Relaxed point defects in MoZr2Al3 (P4/mmm)

Each is one defect in a periodic cell, named by the atoms that it adds and removes. Nearby atoms may have rearranged, and its site needn't be the most stable one. Unless it was free, the lattice is the bulk crystal's, which may come from another functional.

One Zr vacancy (Al48Mo16Zr31), relaxed in r2SCAN:
95
Lattice="2.9858 0 -24.0088 -2.9858 5.9717 -24.0088 5.9717 0 48.0177" pbc="T T T"
Al 1.646 4.616 -34.076
Al 1.55 4.504 -30.029
Al 1.56 4.479 -25.683
Mo -0.108 3.272 -23.968
Al 1.417 1.493 -22.345
Al 1.65 4.436 -22.349
Al -1.614 4.574 -22.127
Zr 0.002 3.016 -20.157
Zr 2.974 2.966 -20.086
Zr 2.942 0 -19.999
Al 1.38 1.504 -18.001
Al -1.409 4.492 -18
Al 1.508 4.534 -17.998
Zr 2.942 0 -16.015
Zr 2.98 2.965 -15.915
Zr 0.009 3.016 -15.836
Al -1.628 4.584 -13.882
Al 1.437 1.484 -13.641
Al 1.674 4.414 -13.638
Mo -0.126 3.266 -12.044
Mo 3.132 2.695 -11.91
Mo 3.059 0 -11.832
Al 1.602 4.445 -10.377
Al 1.328 1.537 -10.303
Al 4.509 4.335 -10.218
Al 4.631 1.356 -10.067
Zr 3.003 2.963 -8.154
Zr 3.038 0 -8.106
Zr 0.042 3.13 -8.104
Al 1.438 1.475 -6.052
Al 4.536 1.468 -6.02
Al 1.507 4.517 -5.994
Al 4.45 4.515 -6.039
Zr 3.027 0 -4.031
Zr -0.003 2.979 -3.93
Zr 2.997 2.957 -3.902
Al 1.578 1.394 -1.904
Al 1.504 4.306 -1.754
Al 4.546 1.493 -1.675
Al 4.32 4.444 -1.695
Mo 0.042 0 -0.124
Mo 0.092 2.698 -0.066
Mo 2.877 2.7 0.041
Mo 2.918 0 0.11
Al 4.636 1.536 1.66
Al 1.477 4.309 1.734
Al 4.402 4.479 1.664
Al 1.372 1.398 1.881
Zr 3.025 0 3.803
Zr 5.999 0 3.756
Zr 2.988 2.955 3.852
Zr 5.96 3.005 3.923
Al 4.494 1.437 6.011
Al 1.577 1.479 6.008
Al 1.497 4.513 6.009
Al 4.365 4.468 6.008
Zr 5.966 3.007 8.094
Zr 3.026 0 8.221
Zr 2.995 2.956 8.173
Zr 5.999 0 8.267
Al 1.358 1.387 10.127
Al 1.488 4.33 10.273
Al 4.66 1.557 10.371
Al 4.423 4.488 10.368
Mo 2.923 0 11.871
Mo 6.252 0 12.034
Mo 2.86 2.706 11.965
Mo 6.118 3.277 12.099
Al 4.588 1.527 13.631
Al 4.314 4.435 13.706
Al 7.495 1.637 13.791
Zr 5.798 0 15.801
Zr 3.028 2.841 15.905
Zr 5.988 3.009 15.855
Al 4.493 1.455 18.014
Al 7.436 1.457 17.97
Al 4.424 4.497 17.956
Zr 2.983 2.992 20.079
Zr 5.983 3.014 20.107
Zr 3.001 0 20.25
Zr 5.933 0 20.187
Al 4.564 4.578 22.105
Al 7.306 1.528 22.314
Al 4.49 1.665 22.255
Mo 3.078 3.274 23.943
Mo 3.257 0 23.984
Mo 5.701 0 24.012
Al 4.463 1.662 25.743
Zr 5.941 0 27.801
Al 4.483 1.459 30.018
Zr 5.948 0 32.225
Al 4.473 1.642 34.282
Mo 5.72 0 36.032
Zr 5.898 0 39.809
Zr 5.93 0 44.16

One Mo vacancy (Al48Mo15Zr32), relaxed in r2SCAN:
95
Lattice="2.9858 0 -24.0088 -2.9858 5.9717 -24.0088 5.9717 0 48.0177" pbc="T T T"
Al 1.479 4.429 -34.161
Al 1.446 4.486 -29.963
Al 1.59 4.586 -25.856
Mo 0.174 3.122 -24.038
Mo 2.766 3.17 -24.003
Al -1.587 4.538 -22.48
Al 1.485 1.421 -22.39
Al 1.532 4.565 -22.16
Zr 2.963 0 -20.19
Zr 2.983 2.945 -20.219
Zr 0 3.004 -20.166
Al -1.516 4.499 -18.051
Al 1.49 4.49 -18.06
Al 1.477 1.457 -18.042
Zr 0.007 2.991 -15.94
Zr 2.976 2.991 -15.939
Zr 2.959 0 -15.844
Al -1.562 4.409 -13.862
Al 1.53 4.503 -13.829
Al 1.502 1.533 -13.548
Mo 3.369 0 -11.998
Mo -0.092 3.226 -12.028
Mo 3.078 3.217 -11.982
Al 1.483 1.533 -10.462
Al 4.465 1.543 -10.152
Al 4.549 4.401 -10.153
Al 1.453 4.51 -10.182
Zr 2.97 0 -8.202
Zr 0.01 2.991 -8.071
Zr 2.979 2.986 -8.081
Al 1.497 1.458 -5.962
Al 4.432 1.486 -5.954
Al 4.486 4.494 -5.957
Al 1.534 4.456 -5.95
Zr -0.001 2.947 -3.786
Zr 2.986 2.962 -3.814
Zr 2.942 0 -3.746
Al 4.576 1.386 -1.847
Al 1.515 4.369 -1.756
Al 4.476 4.566 -1.62
Al 1.374 1.432 -1.528
Mo 3.213 0 -0.021
Mo 5.752 2.802 0.006
Mo 3.16 2.85 -0.029
Al 1.399 1.433 1.529
Al 4.471 4.55 1.619
Al 4.518 1.407 1.849
Al 1.547 4.32 1.756
Zr 2.941 0 3.798
Zr 2.985 2.968 3.843
Zr 5.969 3.026 3.789
Zr 6.013 0 3.866
Al 4.476 1.482 5.948
Al 1.47 1.473 5.958
Al 1.534 4.487 5.955
Al 4.463 4.515 5.967
Zr 5.989 0 8.028
Zr 2.981 0 8.089
Zr 2.992 2.981 8.069
Zr 5.962 2.981 8.07
Al 1.424 1.563 10.147
Al 4.516 1.469 10.18
Al 1.514 4.416 10.154
Al 4.488 4.438 10.461
Mo 2.932 0 11.949
Mo 2.894 2.746 11.981
Mo 6.064 2.755 12.027
Mo 6.026 0 12.051
Al 4.469 4.438 13.546
Al 4.439 1.462 13.827
Al 7.535 1.571 13.856
Zr 5.982 0 15.907
Zr 2.996 2.981 15.938
Zr 5.965 2.986 15.928
Zr 2.983 0 16.014
Al 4.483 4.514 18.047
Al 4.52 1.516 18.059
Al 7.471 1.477 18.052
Zr 3.018 0 20.082
Zr 5.996 0 20.234
Zr 2.985 3.024 20.223
Zr 5.972 3.01 20.195
Al 4.501 1.603 22.253
Al 7.462 1.406 22.389
Al 4.359 4.54 22.48
Mo 5.628 0 24.019
Mo 3.197 0 24.063
Al 4.533 1.652 25.765
Zr 5.998 0 27.741
Al 4.519 1.484 29.964
Zr 5.991 0 32.218
Al 4.5 1.555 34.163
Mo 5.583 0 36.004
Zr 5.995 0 39.835
Zr 5.958 0 44.217

One Al vacancy (Al47Mo16Zr32), relaxed in r2SCAN:
95
Lattice="2.9858 0 -24.0088 -2.9858 5.9717 -24.0088 5.9717 0 48.0177" pbc="T T T"
Al 1.49 4.642 -34.278
Al 1.497 4.49 -30.011
Al 1.49 4.482 -25.62
Mo 2.982 0.255 -23.995
Mo 2.982 2.731 -23.995
Al 1.497 4.478 -22.362
Al 1.349 1.493 -22.264
Al -1.496 4.668 -22.228
Zr -0.014 3.019 -20.194
Zr 3.001 5.938 -20.191
Zr 2.957 0.018 -20.079
Zr 2.957 2.968 -20.079
Al 1.375 1.493 -18.006
Al -1.493 4.423 -18.007
Al 1.493 4.479 -18.007
Zr 2.955 0.016 -15.928
Zr 2.955 2.97 -15.928
Zr -0.015 3.019 -15.822
Zr 3 5.939 -15.819
Al 1.344 1.493 -13.753
Al -1.49 4.668 -13.785
Al 1.489 4.48 -13.652
Mo 2.98 0.254 -12.032
Mo 2.98 2.731 -12.032
Mo -0.256 3.035 -12.03
Mo 3.241 5.92 -12.032
Al 1.496 4.475 -10.394
Al 1.332 1.493 -10.3
Al 4.475 4.316 -10.269
Al 4.47 1.493 -10.162
Zr 2.96 0.016 -8.151
Zr -0.017 3.008 -8.167
Zr 2.96 2.97 -8.151
Zr 2.999 5.946 -8.168
Al 1.468 1.493 -6.003
Al 4.504 1.493 -6.002
Al 1.489 4.467 -6.002
Al 4.483 4.467 -6.002
Zr 3.012 0.016 -3.853
Zr 3.012 2.97 -3.853
Zr -0.03 2.972 -3.84
Zr 0.017 5.95 -3.837
Zr 2.973 5.946 -3.837
Al 1.501 1.493 -1.843
Al 4.64 1.493 -1.704
Al 1.496 4.316 -1.736
Al 4.476 4.475 -1.611
Mo 2.992 0.254 0.027
Mo 2.992 2.731 0.027
Mo 0.256 5.923 0.025
Mo 2.73 5.92 0.027
Al 4.483 4.48 1.647
Al 4.628 1.493 1.749
Al 1.49 4.289 1.781
Al 1.488 1.493 1.915
Zr 5.987 3.019 3.818
Zr 2.972 5.939 3.815
Zr 3.017 0.016 3.923
Zr 3.017 2.97 3.923
Al 4.597 1.493 6.002
Al 1.493 4.534 6.002
Al 4.479 4.479 6.002
Zr 3.014 0.018 8.075
Zr 3.014 2.968 8.075
Zr 5.986 3.019 8.19
Zr 2.971 5.938 8.187
Al 1.498 1.493 10.09
Al 1.496 4.289 10.223
Al 4.623 1.493 10.26
Al 4.475 4.478 10.357
Mo 2.989 0.255 11.991
Mo 2.989 2.731 11.991
Mo 6.227 3.038 11.977
Mo 2.73 5.923 11.979
Al 4.482 4.482 13.615
Al 4.648 1.493 13.707
Al 7.463 1.493 13.809
Zr 3.016 0.013 15.844
Zr 3.016 2.972 15.844
Zr 5.985 3.011 15.841
Zr 2.969 5.95 15.841
Al 4.495 1.493 18.007
Al 7.449 1.493 18.006
Al 4.475 4.49 18.007
Zr 3.002 3.008 20.172
Zr 5.959 3.011 20.172
Al 4.48 1.493 22.205
Al 7.295 1.493 22.307
Al 4.482 4.642 22.273
Mo 3.241 3.035 24.034
Mo 5.716 3.038 24.036
Al 4.48 1.493 25.841
Al 4.479 1.493 30.011
Al 4.477 1.493 34.181
Zr 5.942 0.013 44.178
